Relaxed surfaces of SiBPC (P3m1)

Miller indices refer to the conventional cell with roughly a = 3.1 Å, c = 5.2 Å. A slab's termination, or an adsorbate's site, needn't be the most stable one. Unless it was free, the lattice is the bulk crystal's, which may come from another functional.

A (10-10) slab (6 B, 6 C, 6 P and 6 Si atoms), relaxed in r2SCAN with the first 8 atoms held:
24
Lattice="3.1267 0 0 0 5.2055 0 0 0 28.1617" pbc="T T F"
Si 1.563 0.028 12.276
B 1.563 2.062 12.276
P 0 2.717 13.178
C 0 4.579 13.178
Si 0 0.028 14.983
B 0 2.062 14.983
P 1.563 2.717 15.886
C 1.563 4.579 15.886
Si 1.563 0.073 7.016
B 1.563 1.958 7.048
P 0 2.713 7.702
C 0 4.536 7.764
Si 0 0.038 9.575
B 0 2.064 9.563
P 1.563 2.726 10.463
C 1.563 4.581 10.478
Si 1.563 0.021 17.69
B 1.563 2.055 17.704
P 0 2.734 18.595
C 0 4.57 18.57
Si 0 0.029 20.426
B 0 2.022 20.452
C 1.563 4.489 21.062
P 1.563 2.802 21.169

A (11-20) slab (7 B, 7 C, 7 P and 7 Si atoms), relaxed in r2SCAN:
28
Lattice="5.2055 0 0 0 5.4156 0 0 0 23.1002" pbc="T T F"
P 2.777 1.868 6.913
C 4.467 1.899 7.049
B 1.98 3.533 6.981
Si 0.113 3.504 7.054
Si 0.034 0.896 8.413
B 2.043 0.881 8.394
P 2.738 4.526 8.39
C 4.566 4.541 8.443
P 2.733 1.812 9.973
C 4.584 1.809 9.996
Si 0.039 3.61 9.994
B 2.071 3.616 9.974
Si 0.033 0.902 11.55
B 2.068 0.902 11.55
P 2.731 4.515 11.55
C 4.586 4.516 11.55
P 2.733 1.812 13.127
C 4.584 1.809 13.104
Si 0.039 3.61 13.107
B 2.071 3.616 13.126
Si 0.034 0.896 14.687
B 2.043 0.881 14.706
P 2.738 4.526 14.71
C 4.566 4.541 14.657
Si 0.113 3.504 16.046
C 4.467 1.899 16.051
B 1.98 3.533 16.119
P 2.777 1.868 16.187

A (0001) slab (3 B, 3 C, 3 P and 3 Si atoms), relaxed in r2SCAN with the first 4 atoms held:
12
Lattice="3.1267 0 0 -1.5634 2.7078 0 0 0 27.474" pbc="T T F"
C 1.563 0.903 12.066
Si 0 1.805 12.719
B 0 1.805 14.754
P 1.563 0.903 15.408
C 1.563 0.903 7.131
Si 0 1.805 7.416
B 0 1.805 9.584
P 1.563 0.903 10.185
C 1.563 0.903 17.279
Si 0 1.805 17.931
B 0 1.805 19.996
P 1.563 0.903 20.505

A (10-12) slab (7 B, 7 C, 7 P and 7 Si atoms), relaxed in r2SCAN with the first 10 atoms held:
28
Lattice="3.1267 0 0 0 7.5118 0 0 0 26.0763" pbc="T T F"
Si 0 1.023 11.023
C 1.563 7.431 11.177
P 0 4.188 11.71
B 0 2.433 12.489
Si 1.563 6.583 12.899
C 0 5.479 13.053
P 1.563 2.236 13.587
B 1.563 0.481 14.366
Si 0 4.631 14.776
C 1.563 3.527 14.93
B 1.563 1.859 7.216
Si 0 4.536 7.348
C 1.563 3.429 7.373
P 0 0.891 7.833
B 0 6.36 8.546
Si 1.563 2.963 9.256
C 0 1.891 9.41
P 1.563 6.202 9.734
B 1.563 4.445 10.593
P 0 0.246 15.465
B 0 5.986 16.327
Si 1.563 2.672 16.603
C 0 1.616 16.683
P 1.563 5.869 17.495
B 1.563 3.959 18.255
Si 0 0.799 18.413
C 1.563 7.376 18.502
P 0 3.225 19.093

A (10-13) slab (16 B, 16 C, 16 P and 16 Si atoms), relaxed in r2SCAN with the first 24 atoms held:
64
Lattice="3.1267 0 0 0 19.2965 0 0 0 25.4712" pbc="T T F"
P 1.563 0.474 11.136
P 0 10.123 11.136
C 0 3.759 11.243
C 1.563 13.408 11.243
Si 1.563 4.872 11.306
Si 0 14.52 11.306
B 0 8.25 11.558
B 1.563 17.898 11.558
P 1.563 7.843 12.597
P 0 17.491 12.597
C 1.563 1.479 12.704
C 0 11.128 12.704
Si 0 2.592 12.767
Si 1.563 12.24 12.767
B 1.563 5.97 13.019
B 0 15.618 13.019
P 0 5.563 14.057
P 1.563 15.211 14.057
Si 1.563 0.312 14.228
C 1.563 8.848 14.165
Si 0 9.96 14.228
C 0 18.496 14.165
B 0 3.69 14.48
B 1.563 13.338 14.48
C 0 0.922 7.099
Si 1.563 1.81 7.17
B 0 6.446 7.738
B 1.563 16.137 7.761
P 1.563 5.403 8.178
C 0 7.949 8.202
P 0 15.051 8.162
C 1.563 17.635 8.219
Si 0 18.785 8.276
B 1.563 3.395 8.463
Si 1.563 9.018 8.451
B 0 13.127 8.587
P 1.563 12.5 9.494
P 0 2.844 9.57
C 1.563 6.055 9.906
C 0 15.737 9.902
B 0 0.816 10.028
Si 0 7.113 9.956
B 1.563 10.51 9.994
Si 1.563 16.799 9.953
C 0 6.643 15.512
C 1.563 16.259 15.532
P 1.563 3.347 15.631
Si 1.563 7.684 15.645
P 0 12.94 15.569
Si 0 17.336 15.641
B 0 10.957 16.026
B 1.563 1.32 16.076
P 0 0.626 16.932
C 1.563 4.586 16.932
Si 0 5.528 17.071
P 1.563 10.479 17.107
C 0 14.219 17.2
Si 1.563 15.319 17.158
B 1.563 8.533 17.506
B 0 18.091 17.561
Si 0 12.66 18.22
P 0 7.674 18.272
C 1.563 11.843 18.336
P 1.563 17.289 18.43

A (20-21) slab (16 B, 16 C, 16 P and 16 Si atoms), relaxed in r2SCAN with the first 26 atoms held:
64
Lattice="6.2535 0 0 1.5634 10.7574 0 0 0 23.6012" pbc="T T F"
P 3.127 7.213 9.721
P 6.253 7.213 9.721
B 3.127 1.087 9.993
B 6.253 1.087 9.993
C 3.127 9.015 10.19
C 6.253 9.015 10.19
Si 3.127 4.156 10.791
Si 6.253 4.156 10.791
P 1.563 1.493 11.031
P 4.69 1.493 11.031
B 3.127 6.125 11.303
B 6.253 6.125 11.303
C 1.563 3.296 11.5
C 4.69 3.296 11.5
Si 3.127 9.194 12.101
Si 6.253 9.194 12.101
P 1.563 6.531 12.341
P 4.69 6.531 12.341
B 1.563 0.405 12.613
B 4.69 0.405 12.613
C 1.563 8.334 12.81
C 4.69 8.334 12.81
Si 1.563 3.474 13.412
Si 4.69 3.474 13.412
P 3.127 0.812 13.652
P 6.253 0.812 13.652
P 1.185 7.893 6.986
P 5.067 7.893 6.988
Si 3.129 10.525 7.042
Si 6.253 10.674 7.161
B 4.69 1.792 7.421
B 1.564 1.6 7.5
C 1.513 9.653 7.546
C 4.743 9.655 7.546
Si 4.695 4.819 8.284
P 3.121 2.17 8.356
P 6.259 2.166 8.355
Si 1.557 4.867 8.484
B 1.538 6.834 8.646
B 4.719 6.816 8.633
C 3.117 3.946 8.851
C 6.263 3.936 8.85
Si 1.559 9.878 9.486
Si 4.695 9.877 9.484
B 1.563 5.434 13.969
B 4.69 5.359 14.025
C 3.13 2.592 14.054
C 6.25 2.592 14.052
Si 1.574 8.51 14.757
Si 4.681 8.503 14.802
P 3.07 5.998 15.003
P 6.308 6.013 14.998
C 3.122 7.694 15.276
C 6.259 7.716 15.274
B 1.583 10.448 15.281
B 4.673 10.449 15.284
Si 3.196 2.852 15.996
Si 6.187 2.856 15.993
P 4.692 0.247 16.128
P 1.564 0.375 16.131
B 3.869 4.725 16.114
B 5.514 4.732 16.111
C 1.564 2.046 16.417
C 4.693 1.876 16.476
